Relaxed crystal structures

TiTa2AgZnSn2Ge (P4/nmm), relaxed in r2SCAN:
{"group": "P4/nmm", "origin": 2, "cell": {"a": 3.635, "c": 22.31}, "sites": [["Ti", "2a", 0.75, 0.25, 0], ["Ta", "2c", 0.25, 0.25, 0.1254], ["Ta", "2c", 0.25, 0.25, 0.7968], ["Ag", "2c", 0.25, 0.25, 0.5319], ["Zn", "2c", 0.25, 0.25, 0.6702], ["Sn", "2c", 0.25, 0.25, 0.2601], ["Sn", "2c", 0.25, 0.25, 0.3998], ["Ge", "2c", 0.25, 0.25, 0.9139]]}

TiTa2AgZnSn2Ge (P4mm), relaxed in r2SCAN:
{"group": "P4mm", "cell": {"a": 3.489, "c": 12.031}, "sites": [["Sn", "1a", 0, 0, 0], ["Ti", "1b", 0.5, 0.5, 0.1346], ["Ge", "1a", 0, 0, 0.2594], ["Ta", "1b", 0.5, 0.5, 0.367], ["Ta", "1a", 0, 0, 0.4888], ["Sn", "1b", 0.5, 0.5, 0.6185], ["Ag", "1a", 0, 0, 0.761], ["Zn", "1b", 0.5, 0.5, 0.8699]]}

TiTa2AgZnSn2Ge (Pmm2), relaxed in r2SCAN:
{"group": "Pmm2", "cell": {"a": 3.731, "b": 4.539, "c": 8.537}, "sites": [["Ta", "1a", 0, 0, 0], ["Ta", "1d", 0.5, 0.5, -0.0081], ["Ge", "1c", 0.5, 0, 0.235], ["Sn", "1b", 0, 0.5, 0.2484], ["Ti", "1a", 0, 0, 0.4629], ["Ag", "1d", 0.5, 0.5, 0.5286], ["Zn", "1b", 0, 0.5, 0.756], ["Sn", "1c", 0.5, 0, 0.7369]]}

TiTa2AgZnSn2Ge (P4bm), relaxed in r2SCAN:
{"group": "P4bm", "cell": {"a": 6.737, "c": 13.284}, "sites": [["Ti", "2a", 0, 0, 0], ["Ge", "4c", 0.3618, 0.8618, -0.0029], ["Ta", "4c", 0.1597, 0.6597, 0.1276], ["Zn", "2a", 0, 0, 0.2089], ["Sn", "4c", 0.3448, 0.8448, 0.3047], ["Ti", "2a", 0, 0, 0.4314], ["Sn", "4c", 0.166, 0.666, 0.545], ["Ag", "4c", 0.3528, 0.8528, 0.7054], ["Zn", "2a", 0, 0, 0.7833], ["Ta", "4c", 0.1605, 0.6605, 0.8681]]}

TiTa2AgZnSn2Ge (P4bm), relaxed in r2SCAN:
{"group": "P4bm", "cell": {"a": 6.796, "c": 32.589}, "sites": [["Ta", "4c", 0.1651, 0.6651, 0], ["Ta", "2a", 0, 0, 0.0507], ["Ge", "4c", 0.3655, 0.8655, 0.0527], ["Ta", "4c", 0.1622, 0.6622, 0.1076], ["Ge", "2a", 0, 0, 0.1425], ["Ta", "4c", 0.3393, 0.8393, 0.1781], ["Ta", "2a", 0, 0, 0.2347], ["Ge", "4c", 0.1372, 0.6372, 0.2329], ["Ta", "4c", 0.3425, 0.8425, 0.2861], ["Zn", "2a", 0, 0, 0.3205], ["Sn", "4c", 0.1555, 0.6555, 0.3576], ["Ti", "2a", 0, 0, 0.409], ["Sn", "4c", 0.3487, 0.8487, 0.4508], ["Ti", "2a", 0, 0, 0.4934], ["Sn", "4c", 0.2371, 0.7371, 0.5384], ["Ti", "2a", 0, 0, 0.5841], ["Sn", "4c", 0.3474, 0.8474, 0.6275], ["Ti", "2a", 0, 0, 0.6717], ["Sn", "4c", 0.2405, 0.7405, 0.7171], ["Ti", "2a", 0, 0, 0.759], ["Ag", "4c", 0.2496, 0.7496, 0.8054], ["Zn", "2a", 0, 0, 0.8496], ["Zn", "2b", 0.5, 0, 0.8318], ["Ag", "4c", 0.1765, 0.6765, 0.8911], ["Ag", "2a", 0, 0, 0.9507], ["Zn", "4c", 0.3702, 0.8702, 0.9432]]}

TiTa2AgZnSn2Ge (P4), relaxed in r2SCAN:
{"group": "P4", "cell": {"a": 6.788, "c": 32.744}, "sites": [["Ta", "4d", 0.1554, 0.668, 0], ["Ta", "1a", 0, 0, 0.0524], ["Ta", "1b", 0.5, 0.5, 0.0527], ["Ge", "4d", 0.3655, 0.8627, 0.053], ["Ta", "4d", 0.1607, 0.6612, 0.1077], ["Ge", "1a", 0, 0, 0.143], ["Ge", "1b", 0.5, 0.5, 0.143], ["Ta", "4d", 0.3376, 0.8376, 0.1785], ["Ge", "4d", 0.1349, 0.6349, 0.2331], ["Ta", "1a", 0, 0, 0.233], ["Ta", "1b", 0.5, 0.5, 0.233], ["Ta", "4d", 0.3372, 0.8372, 0.2865], ["Ti", "1a", 0, 0, 0.3276], ["Ti", "1b", 0.5, 0.5, 0.3276], ["Sn", "4d", 0.1539, 0.654, 0.3587], ["Ti", "1a", 0, 0, 0.41], ["Ti", "1b", 0.5, 0.5, 0.4099], ["Sn", "4d", 0.2627, 0.7626, 0.4559], ["Ti", "1a", 0, 0, 0.503], ["Ti", "1b", 0.5, 0.5, 0.503], ["Sn", "4d", 0.3469, 0.8473, 0.5463], ["Ti", "1a", 0, 0, 0.5897], ["Ti", "1b", 0.5, 0.5, 0.5889], ["Sn", "4d", 0.2187, 0.7198, 0.6334], ["Ti", "1a", 0, 0, 0.6806], ["Ti", "1b", 0.5, 0.5, 0.6788], ["Sn", "4d", 0.342, 0.8271, 0.7234], ["Ag", "1b", 0.5, 0.5, 0.7781], ["Ag", "4d", 0.3003, 0.0901, 0.7918], ["Zn", "1a", 0, 0, 0.8422], ["Zn", "4d", 0.2276, 0.4099, 0.8402], ["Ag", "1b", 0.5, 0.5, 0.9616], ["Ag", "4d", 0.3008, 0.1159, 0.8895], ["Zn", "1a", 0, 0, 0.9585], ["Zn", "4d", 0.1524, 0.3759, 0.9417]]}

Ta10Ag10Zn17Ge4 (P4/m), relaxed in r2SCAN:
{"group": "P4/m", "cell": {"a": 6.725, "c": 14.33}, "sites": [["Ta", "1a", 0, 0, 0], ["Ta", "1c", 0.5, 0.5, 0], ["Ge", "4j", 0.3691, 0.865, 0], ["Ta", "8l", 0.1595, 0.6701, 0.122], ["Zn", "2g", 0, 0, 0.2192], ["Zn", "2h", 0.5, 0.5, 0.1968], ["Zn", "8l", 0.1571, 0.382, 0.2574], ["Ag", "8l", 0.2948, 0.1178, 0.3777], ["Ag", "2h", 0.5, 0.5, 0.3906], ["Zn", "1b", 0, 0, 0.5], ["Zn", "4k", 0.1767, 0.398, 0.5]]}

TiTa2AgZnSn2Ge (P4), relaxed in r2SCAN:
{"group": "P4", "cell": {"a": 6.802, "c": 32.226}, "sites": [["Ta", "4d", 0.1576, 0.6682, 0], ["Ta", "1a", 0, 0, 0.0527], ["Ta", "1b", 0.5, 0.5, 0.0551], ["Ge", "4d", 0.3656, 0.8636, 0.0541], ["Ta", "4d", 0.1608, 0.6609, 0.1097], ["Ge", "1a", 0, 0, 0.1454], ["Ge", "1b", 0.5, 0.5, 0.1458], ["Ta", "4d", 0.3357, 0.8364, 0.1816], ["Ge", "4d", 0.1319, 0.6319, 0.2369], ["Ta", "1a", 0, 0, 0.2371], ["Ta", "1b", 0.5, 0.5, 0.2373], ["Ta", "4d", 0.3281, 0.8279, 0.2913], ["Zn", "4d", 0.1274, 0.6274, 0.3445], ["Ti", "1a", 0, 0, 0.3482], ["Ti", "1b", 0.5, 0.5, 0.3483], ["Sn", "4d", 0.3289, 0.8289, 0.4011], ["Ti", "1a", 0, 0, 0.4466], ["Ti", "1b", 0.5, 0.5, 0.4466], ["Sn", "4d", 0.23, 0.7301, 0.4946], ["Ti", "1a", 0, 0, 0.541], ["Ti", "1b", 0.5, 0.5, 0.5407], ["Sn", "4d", 0.1534, 0.6513, 0.5858], ["Ti", "1a", 0, 0, 0.6281], ["Ti", "1b", 0.5, 0.5, 0.6294], ["Sn", "4d", 0.2841, 0.7788, 0.674], ["Ti", "1a", 0, 0, 0.7169], ["Ti", "1b", 0.5, 0.5, 0.7253], ["Sn", "4d", 0.1493, 0.6808, 0.7638], ["Ag", "1a", 0, 0, 0.824], ["Ag", "4d", 0.1977, 0.4086, 0.8305], ["Ag", "1b", 0.5, 0.5, 0.8893], ["Ag", "4d", 0.2855, 0.1122, 0.8888], ["Zn", "4d", 0.16, 0.3863, 0.9403], ["Zn", "1a", 0, 0, 0.9579], ["Zn", "1b", 0.5, 0.5, 0.9702]]}

TiTa2AgZnSn2Ge (P4), relaxed in r2SCAN:
{"group": "P4", "cell": {"a": 6.853, "c": 31.708}, "sites": [["Ta", "4d", 0.1726, 0.6725, 0], ["Ta", "1a", 0, 0, 0.0546], ["Ta", "1b", 0.5, 0.5, 0.0546], ["Ge", "4d", 0.3682, 0.8682, 0.055], ["Ta", "4d", 0.1636, 0.6635, 0.1108], ["Ge", "1a", 0, 0, 0.1473], ["Ge", "1b", 0.5, 0.5, 0.1473], ["Ta", "4d", 0.3365, 0.8366, 0.1838], ["Ge", "4d", 0.132, 0.632, 0.2396], ["Ta", "1a", 0, 0, 0.24], ["Ta", "1b", 0.5, 0.5, 0.2399], ["Ta", "4d", 0.3281, 0.8279, 0.2946], ["Zn", "4d", 0.1273, 0.6269, 0.3482], ["Ti", "1a", 0, 0, 0.3518], ["Ti", "1b", 0.5, 0.5, 0.3522], ["Sn", "4d", 0.3275, 0.83, 0.4049], ["Ti", "1a", 0, 0, 0.4506], ["Ti", "1b", 0.5, 0.5, 0.4493], ["Sn", "4d", 0.2351, 0.7424, 0.4996], ["Ti", "1a", 0, 0, 0.5489], ["Ti", "1b", 0.5, 0.5, 0.5385], ["Sn", "4d", 0.1379, 0.6703, 0.5962], ["Zn", "1b", 0.5, 0.5, 0.6211], ["Ag", "1a", 0, 0, 0.6685], ["Ag", "4d", 0.1972, 0.3867, 0.6679], ["Ag", "4d", 0.3228, 0.1122, 0.7271], ["Ag", "1b", 0.5, 0.5, 0.7373], ["Zn", "1a", 0, 0, 0.7642], ["Sn", "4d", 0.3569, 0.8317, 0.7977], ["Ti", "1a", 0, 0, 0.8479], ["Ti", "1b", 0.5, 0.5, 0.8448], ["Sn", "4d", 0.1729, 0.6705, 0.8893], ["Ti", "1a", 0, 0, 0.9434], ["Ti", "1b", 0.5, 0.5, 0.9436], ["Zn", "4d", 0.3733, 0.8736, 0.9461]]}

Ti4Ta5Zn4Sn6Ge2 (P4/mbm), relaxed in r2SCAN:
{"group": "P4/mbm", "cell": {"a": 6.968, "c": 15.83}, "sites": [["Ta", "2a", 0, 0, 0], ["Ge", "4g", 0.3731, 0.8731, 0], ["Ta", "8k", 0.1768, 0.6768, 0.1083], ["Zn", "8k", 0.3765, 0.8765, 0.2144], ["Ti", "4e", 0, 0, 0.218], ["Sn", "8k", 0.1767, 0.6767, 0.3259], ["Ti", "4e", 0, 0, 0.4128], ["Sn", "4h", 0.3476, 0.8476, 0.5]]}

TiTa2AgZnSn2Ge (Pm), relaxed in r2SCAN:
{"group": "Pm", "cell": {"a": 6.757, "b": 3.431, "c": 66.411, "beta": 87.98}, "sites": [["Ta", "1a", 0.546, 0, 0.9774], ["Ge", "1b", 0.2567, 0.5, 0.9781], ["Ta", "1b", 0.8486, 0.5, 0.9879], ["Ta", "1a", 0.1303, 0, 0.0046], ["Ge", "1a", 0.738, 0, 0.0149], ["Ta", "1b", 0.4411, 0.5, 0.0183], ["Ta", "1b", 0.9345, 0.5, 0.0388], ["Ge", "1a", 0.2278, 0, 0.0424], ["Ta", "1a", 0.6138, 0, 0.0526], ["Ta", "1b", 0.3281, 0.5, 0.0691], ["Ge", "1b", 0.7142, 0.5, 0.0792], ["Ta", "1a", 0.0081, 0, 0.0828], ["Ta", "1a", 0.5016, 0, 0.1037], ["Ge", "1b", 0.2056, 0.5, 0.107], ["Ta", "1b", 0.8129, 0.5, 0.1169], ["Ta", "1a", 0.0866, 0, 0.1336], ["Ge", "1a", 0.6937, 0, 0.1436], ["Ta", "1b", 0.3978, 0.5, 0.147], ["Ta", "1b", 0.8914, 0.5, 0.1677], ["Ge", "1a", 0.1847, 0, 0.1715], ["Ta", "1a", 0.5705, 0, 0.1814], ["Ta", "1b", 0.2864, 0.5, 0.1981], ["Ge", "1b", 0.6743, 0.5, 0.2079], ["Ta", "1a", -0.0326, 0, 0.2117], ["Ta", "1a", 0.4629, 0, 0.2321], ["Ge", "1b", 0.1628, 0.5, 0.2362], ["Ta", "1b", 0.7714, 0.5, 0.2456], ["Ta", "1a", 0.0473, 0, 0.2634], ["Ge", "1a", 0.6432, 0, 0.2725], ["Ta", "1b", 0.3562, 0.5, 0.2732], ["Ti", "1b", 0.8536, 0.5, 0.2932], ["Sn", "1a", 0.1583, 0, 0.3077], ["Sn", "1a", 0.5785, 0, 0.3157], ["Ti", "1b", 0.8879, 0.5, 0.3358], ["Sn", "1a", 0.135, 0, 0.3599], ["Sn", "1a", 0.628, 0, 0.3615], ["Ti", "1b", 0.3649, 0.5, 0.386], ["Sn", "1a", 0.0688, 0, 0.407], ["Sn", "1a", 0.639, 0, 0.4081], ["Ti", "1b", 0.3438, 0.5, 0.4295], ["Sn", "1a", 0.0841, 0, 0.4545], ["Sn", "1a", 0.5842, 0, 0.4549], ["Ti", "1b", 0.8271, 0.5, 0.4798], ["Sn", "1a", 0.1045, 0, 0.5016], ["Sn", "1a", 0.5347, 0, 0.5018], ["Ti", "1b", 0.8124, 0.5, 0.5236], ["Sn", "1a", 0.0551, 0, 0.5486], ["Sn", "1a", 0.5557, 0, 0.549], ["Ti", "1b", 0.2945, 0.5, 0.5738], ["Sn", "1a", 0.0019, 0, 0.5956], ["Sn", "1a", 0.5715, 0, 0.5961], ["Ti", "1b", 0.2797, 0.5, 0.6177], ["Sn", "1a", 0.016, 0, 0.6424], ["Sn", "1a", 0.5127, 0, 0.6437], ["Ti", "1b", 0.7602, 0.5, 0.6676], ["Sn", "1a", 0.0312, 0, 0.6896], ["Sn", "1a", 0.4675, 0, 0.6913], ["Ti", "1b", 0.7381, 0.5, 0.713], ["Zn", "1b", 0.3593, 0.5, 0.7268], ["Sn", "1a", 0.0473, 0, 0.7363], ["Sn", "1a", 0.613, 0, 0.7493], ["Ag", "1b", 0.3216, 0.5, 0.7728], ["Ag", "1b", 0.9022, 0.5, 0.7719], ["Zn", "1a", 0.0878, 0, 0.796], ["Ag", "1a", 0.6161, 0, 0.7929], ["Ag", "1b", 0.3355, 0.5, 0.815], ["Zn", "1b", 0.8327, 0.5, 0.8159], ["Ag", "1a", 0.0736, 0, 0.8373], ["Ag", "1a", 0.5774, 0, 0.8371], ["Zn", "1b", 0.3197, 0.5, 0.8579], ["Ag", "1b", 0.8161, 0.5, 0.86], ["Zn", "1a", 0.063, 0, 0.8794], ["Zn", "1a", 0.5653, 0, 0.8803], ["Ag", "1b", 0.3042, 0.5, 0.899], ["Ag", "1b", 0.818, 0.5, 0.9028], ["Zn", "1a", 0.0565, 0, 0.9212], ["Ag", "1a", 0.5476, 0, 0.9241], ["Zn", "1b", 0.2867, 0.5, 0.9402], ["Zn", "1b", 0.7335, 0.5, 0.947], ["Zn", "1a", 0.0067, 0, 0.959]]}

TiTa2AgZnSn2Ge (Cm), relaxed in r2SCAN:
{"group": "Cm", "cell": {"a": 131.662, "b": 3.452, "c": 6.754, "beta": 86.38}, "sites": [["Ta", "2a", 0.9887, 0, 0.552], ["Ge", "2a", 0.4862, 0, 0.2678], ["Ta", "2a", 0.4929, 0, 0.8663], ["Ta", "2a", 0.0009, 0, 0.1482], ["Ge", "2a", 0.0065, 0, 0.7514], ["Ta", "2a", 0.5085, 0, 0.4492], ["Ta", "2a", 0.5186, 0, 0.9376], ["Ge", "2a", 0.0203, 0, 0.2288], ["Ta", "2a", 0.0255, 0, 0.6129], ["Ta", "2a", 0.5338, 0, 0.3218], ["Ge", "2a", 0.5389, 0, 0.7053], ["Ta", "2a", 0.0407, 0, 0.9983], ["Ta", "2a", 0.0512, 0, 0.485], ["Ge", "2a", 0.5529, 0, 0.1888], ["Ta", "2a", 0.5579, 0, 0.7932], ["Ta", "2a", 0.0663, 0, 0.0623], ["Ge", "2a", 0.0713, 0, 0.6663], ["Ta", "2a", 0.5731, 0, 0.3698], ["Ta", "2a", 0.5835, 0, 0.8576], ["Ge", "2a", 0.0854, 0, 0.1495], ["Ta", "2a", 0.0904, 0, 0.533], ["Ta", "2a", 0.5987, 0, 0.2443], ["Ge", "2a", 0.6037, 0, 0.6298], ["Ta", "2a", 0.1056, 0, 0.9217], ["Ta", "2a", 0.1159, 0, 0.4118], ["Ge", "2a", 0.618, 0, 0.1107], ["Ta", "2a", 0.6227, 0, 0.7162], ["Ta", "2a", 0.1317, 0, 0.9877], ["Ge", "2a", 0.1363, 0, 0.5806], ["Ta", "2a", 0.6367, 0, 0.2935], ["Ti", "2a", 0.6467, 0, 0.7851], ["Sn", "2a", 0.154, 0, 0.0855], ["Sn", "2a", 0.1581, 0, 0.5047], ["Ti", "2a", 0.6682, 0, 0.8077], ["Sn", "2a", 0.1802, 0, 0.0504], ["Sn", "2a", 0.1811, 0, 0.5396], ["Ti", "2a", 0.6935, 0, 0.2716], ["Sn", "2a", 0.204, 0, 0.9712], ["Sn", "2a", 0.2046, 0, 0.5404], ["Ti", "2a", 0.7154, 0, 0.2391], ["Sn", "2a", 0.2279, 0, 0.9723], ["Sn", "2a", 0.2282, 0, 0.4727], ["Ti", "2a", 0.7407, 0, 0.7087], ["Sn", "2a", 0.2517, 0, 0.9797], ["Sn", "2a", 0.2518, 0, 0.4106], ["Ti", "2a", 0.7628, 0, 0.6817], ["Sn", "2a", 0.2753, 0, 0.9183], ["Sn", "2a", 0.2756, 0, 0.4184], ["Ti", "2a", 0.7881, 0, 0.1499], ["Sn", "2a", 0.2991, 0, 0.8525], ["Sn", "2a", 0.2993, 0, 0.4202], ["Ti", "2a", 0.8102, 0, 0.1245], ["Sn", "2a", 0.3225, 0, 0.8551], ["Sn", "2a", 0.3233, 0, 0.3511], ["Ti", "2a", 0.8352, 0, 0.5942], ["Sn", "2a", 0.3465, 0, 0.8533], ["Sn", "2a", 0.3473, 0, 0.2983], ["Ti", "2a", 0.8591, 0, 0.5457], ["Sn", "2a", 0.3697, 0, 0.8449], ["Zn", "2a", 0.8643, 0, 0.1561], ["Sn", "2a", 0.3773, 0, 0.3756], ["Ag", "2a", 0.8858, 0, 0.6865], ["Ag", "2a", 0.3907, 0, 0.0009], ["Ag", "2a", 0.8962, 0, 0.3057], ["Ag", "2a", 0.4027, 0, 0.6122], ["Zn", "2a", 0.9064, 0, 0.9058], ["Ag", "2a", 0.4126, 0, 0.1857], ["Zn", "2a", 0.9172, 0, 0.483], ["Ag", "2a", 0.4226, 0, 0.7794], ["Zn", "2a", 0.9276, 0, 0.0711], ["Ag", "2a", 0.4325, 0, 0.3677], ["Zn", "2a", 0.9378, 0, 0.6579], ["Ag", "2a", 0.4427, 0, 0.9538], ["Zn", "2a", 0.948, 0, 0.2499], ["Ag", "2a", 0.4531, 0, 0.5375], ["Zn", "2a", 0.9579, 0, 0.8266], ["Ag", "2a", 0.4631, 0, 0.1201], ["Zn", "2a", 0.9685, 0, 0.4164], ["Zn", "2a", 0.4728, 0, 0.7026], ["Zn", "2a", 0.9776, 0, -0.0093]]}

TiTa2AgZnSn2Ge (P4/m), relaxed in r2SCAN:
{"group": "P4/m", "cell": {"a": 10.695, "c": 5.063}, "sites": [["Ta", "4j", 0.0803, 0.1966, 0], ["Ta", "4k", 0.2133, 0.0722, 0.5], ["Ti", "4k", 0.5778, 0.7126, 0.5], ["Ag", "4j", 0.7193, 0.5834, 0], ["Sn", "4j", 0.1566, 0.6541, 0], ["Sn", "4k", 0.6645, 0.1671, 0.5], ["Ge", "2g", 0, 0, 0.2565], ["Ge", "2h", 0.5, 0.5, 0.2594], ["Zn", "4i", 0, 0.5, 0.2575]]}

TiTa2AgZnSn2Ge (I4), relaxed in r2SCAN:
{"group": "I4", "cell": {"a": 6.835, "c": 63.083}, "sites": [["Ti", "8c", 0.1592, 0.671, 0], ["Ta", "2a", 0, 0, 0.0277], ["Ta", "2a", 0, 0, 0.5293], ["Ge", "8c", 0.3668, 0.8646, 0.0266], ["Ta", "8c", 0.1626, 0.6627, 0.0556], ["Ge", "2a", 0, 0, 0.0737], ["Ge", "2a", 0, 0, 0.5741], ["Ta", "8c", 0.3354, 0.8367, 0.0923], ["Ge", "8c", 0.1318, 0.6316, 0.1204], ["Ta", "2a", 0, 0, 0.1207], ["Ta", "2a", 0, 0, 0.6207], ["Ta", "8c", 0.3273, 0.8272, 0.1481], ["Zn", "8c", 0.1268, 0.6269, 0.1752], ["Ti", "2a", 0, 0, 0.1775], ["Ti", "2a", 0, 0, 0.6775], ["Sn", "8c", 0.3304, 0.8304, 0.2042], ["Ta", "2a", 0, 0, 0.2254], ["Ta", "2a", 0, 0, 0.7254], ["Sn", "8c", 0.1508, 0.6515, 0.2479], ["Ti", "2a", 0, 0, 0.2698], ["Ti", "2a", 0, 0, 0.7697], ["Sn", "8c", 0.2213, 0.7188, 0.7928], ["Ta", "2a", 0, 0, 0.8155], ["Ta", "2a", 0, 0, 0.3166], ["Sn", "8c", 0.3498, 0.8484, 0.8383], ["Ti", "2a", 0, 0, 0.8586], ["Ti", "2a", 0, 0, 0.362], ["Sn", "8c", 0.1616, 0.6853, 0.8814], ["Ag", "2a", 0, 0, 0.9108], ["Ag", "8c", 0.1956, 0.4149, 0.9154], ["Ag", "2a", 0, 0, 0.4453], ["Ag", "8c", 0.2783, 0.1119, 0.9446], ["Zn", "8c", 0.1615, 0.3926, 0.9703], ["Zn", "2a", 0, 0, 0.9789], ["Zn", "2a", 0, 0, 0.4863]]}

TiTa2AgZnSn2Ge (C2), relaxed in r2SCAN:
{"group": "I2", "cell": {"a": 6.837, "b": 63.129, "c": 6.85, "beta": 90.02}, "sites": [["Ti", "4c", 0.1626, 0.0004, 0.6664], ["Ti", "4c", 0.3349, 0, 0.158], ["Ta", "2a", 0, 0.0281, 0], ["Ta", "2a", 0, 0.5287, 0], ["Ge", "4c", 0.366, 0.0269, 0.865], ["Ge", "4c", 0.1352, 0.0268, 0.3653], ["Ta", "4c", 0.1618, 0.0557, 0.6616], ["Ta", "4c", 0.3376, 0.0556, 0.1619], ["Ge", "2a", 0, 0.0739, 0], ["Ge", "2a", 0, 0.5741, 0], ["Ta", "4c", 0.3354, 0.0923, 0.8363], ["Ta", "4c", 0.1635, 0.0923, 0.3363], ["Ge", "4c", 0.1316, 0.1204, 0.6318], ["Ge", "4c", 0.3683, 0.1204, 0.1319], ["Ta", "2a", 0, 0.1207, 0], ["Ta", "2a", 0, 0.6207, 0], ["Ta", "4c", 0.3272, 0.148, 0.8279], ["Ta", "4c", 0.1731, 0.1481, 0.3278], ["Zn", "4c", 0.1268, 0.1751, 0.627], ["Zn", "4c", 0.3732, 0.1751, 0.1268], ["Ti", "2a", 0, 0.1774, 0], ["Ti", "2a", 0, 0.6774, 0], ["Sn", "4c", 0.3305, 0.2039, 0.8305], ["Sn", "4c", 0.1694, 0.2039, 0.3306], ["Ta", "2a", 0, 0.2251, 0], ["Ta", "2a", 0, 0.7251, 0], ["Sn", "4c", 0.1503, 0.2476, 0.6511], ["Sn", "4c", 0.348, 0.2476, 0.1514], ["Ti", "2a", 0, 0.2694, 0], ["Ti", "2a", 0, 0.7693, 0], ["Sn", "4c", 0.2193, 0.7921, 0.7176], ["Sn", "4c", 0.2768, 0.7928, 0.2252], ["Ta", "2a", 0, 0.8151, 0], ["Ta", "2a", 0, 0.316, 0], ["Sn", "4c", 0.3506, 0.837, 0.8502], ["Sn", "4c", 0.1553, 0.8398, 0.3445], ["Ti", "2a", 0, 0.8581, 0], ["Ti", "2a", 0, 0.3602, 0], ["Sn", "4c", 0.1968, 0.8811, 0.7102], ["Ag", "4c", 0.3502, 0.8782, 0.1423], ["Zn", "2a", 0, 0.9048, 0], ["Ag", "4c", 0.1837, 0.9087, 0.3839], ["Ag", "4c", 0.5624, 0.9158, 0.1916], ["Zn", "2a", 0, 0.438, 0], ["Ag", "4c", 0.2193, 0.9394, 0.0925], ["Ag", "4c", 0.8698, 0.9402, 0.3283], ["Zn", "4c", 0.1386, 0.9695, 0.3763], ["Zn", "4c", 0.6092, 0.9666, 0.1454], ["Sn", "2a", 0, 0.9793, 0], ["Sn", "2a", 0, 0.4823, 0]]}

TiTa2AgZnSn2Ge (Cm), no spin, relaxed in r2SCAN:
{"group": "Cm", "cell": {"a": 132.685, "b": 3.391, "c": 6.818, "beta": 86.92}, "sites": [["Ta", "2a", 0.9887, 0, 0.552], ["Ge", "2a", 0.4876, 0, 0.2686], ["Ta", "2a", 0.4933, 0, 0.8724], ["Ta", "2a", 0.0021, 0, 0.1438], ["Ge", "2a", 0.0069, 0, 0.7511], ["Ta", "2a", 0.5088, 0, 0.4479], ["Ta", "2a", 0.5193, 0, 0.9412], ["Ge", "2a", 0.021, 0, 0.2342], ["Ta", "2a", 0.026, 0, 0.6188], ["Ta", "2a", 0.5344, 0, 0.3328], ["Ge", "2a", 0.5394, 0, 0.7153], ["Ta", "2a", 0.0412, 0, 1.0089], ["Ta", "2a", 0.0517, 0, 0.4982], ["Ge", "2a", 0.5533, 0, 0.2017], ["Ta", "2a", 0.5583, 0, 0.8084], ["Ta", "2a", 0.0668, 0, 0.077], ["Ge", "2a", 0.0717, 0, 0.6838], ["Ta", "2a", 0.5733, 0, 0.3869], ["Ta", "2a", 0.5839, 0, 0.8764], ["Ge", "2a", 0.0857, 0, 0.1699], ["Ta", "2a", 0.0906, 0, 0.5524], ["Ta", "2a", 0.5991, 0, 0.2673], ["Ge", "2a", 0.604, 0, 0.6522], ["Ta", "2a", 0.1059, 0, 0.9449], ["Ta", "2a", 0.1162, 0, 0.4369], ["Ge", "2a", 0.6182, 0, 0.1355], ["Ta", "2a", 0.6228, 0, 0.7438], ["Ta", "2a", 0.1319, 0, 1.0148], ["Ge", "2a", 0.1364, 0, 0.609], ["Ta", "2a", 0.6368, 0, 0.321], ["Ti", "2a", 0.6468, 0, 0.815], ["Sn", "2a", 0.1541, 0, 0.1159], ["Sn", "2a", 0.158, 0, 0.5339], ["Ti", "2a", 0.668, 0, 0.8389], ["Sn", "2a", 0.1802, 0, 0.084], ["Sn", "2a", 0.181, 0, 0.5755], ["Ti", "2a", 0.6936, 0, 0.3089], ["Sn", "2a", 0.2039, 0, 1.0082], ["Sn", "2a", 0.2045, 0, 0.5814], ["Ti", "2a", 0.715, 0, 0.2804], ["Sn", "2a", 0.2277, 0, 1.0159], ["Sn", "2a", 0.2279, 0, 0.5165], ["Ti", "2a", 0.7407, 0, 0.7546], ["Sn", "2a", 0.2514, 0, 1.03], ["Sn", "2a", 0.2515, 0, 0.4567], ["Ti", "2a", 0.7623, 0, 0.7322], ["Sn", "2a", 0.275, 0, 0.9707], ["Sn", "2a", 0.2752, 0, 0.4699], ["Ti", "2a", 0.788, 0, 0.2046], ["Sn", "2a", 0.2987, 0, 0.9067], ["Sn", "2a", 0.2988, 0, 0.4815], ["Ti", "2a", 0.8096, 0, 0.1841], ["Sn", "2a", 0.3222, 0, 0.917], ["Sn", "2a", 0.3225, 0, 0.4207], ["Ti", "2a", 0.8353, 0, 0.6591], ["Sn", "2a", 0.3462, 0, 0.926], ["Sn", "2a", 0.346, 0, 0.3592], ["Ag", "2a", 0.8614, 0, 0.4966], ["Sn", "2a", 0.3685, 0, 0.8741], ["Zn", "2a", 0.8747, 0, 0.1805], ["Ag", "2a", 0.3787, 0, 0.4771], ["Zn", "2a", 0.8861, 0, 0.7507], ["Ag", "2a", 0.3901, 0, 0.0518], ["Zn", "2a", 0.8944, 0, 0.3485], ["Ag", "2a", 0.4008, 0, 0.6317], ["Zn", "2a", 0.9055, 0, 0.9323], ["Ag", "2a", 0.4101, 0, 0.2294], ["Zn", "2a", 0.9159, 0, 0.5172], ["Ag", "2a", 0.4208, 0, 0.8129], ["Zn", "2a", 0.9251, 0, 0.1126], ["Ag", "2a", 0.431, 0, 0.4025], ["Zn", "2a", 0.9365, 0, 0.6937], ["Ag", "2a", 0.4402, 0, 0.9959], ["Zn", "2a", 0.9461, 0, 0.2862], ["Ag", "2a", 0.4518, 0, 0.5743], ["Zn", "2a", 0.9553, 0, 0.8774], ["Ag", "2a", 0.4608, 0, 0.1577], ["Zn", "2a", 0.9681, 0, 0.4207], ["Sn", "2a", 0.4724, 0, 0.7378], ["Ti", "2a", 0.9781, 0, 0.056]]}

TiTa2AgZnSn2Ge (Pbcm), relaxed in r2SCAN:
{"group": "Pbcm", "cell": {"a": 13.971, "b": 7.845, "c": 5.453}, "sites": [["Ti", "4d", 0.2288, 0.0304, 0.25], ["Ta", "4c", 0.0808, 0.25, 0], ["Ta", "4d", 0.1097, 0.6376, 0.25], ["Ag", "4c", 0.4163, 0.25, 0], ["Zn", "4c", 0.7256, 0.25, 0], ["Sn", "4d", 0.2561, 0.3985, 0.25], ["Sn", "4d", 0.4259, 0.9073, 0.25], ["Ge", "4d", 0.0495, 0.9509, 0.25]]}
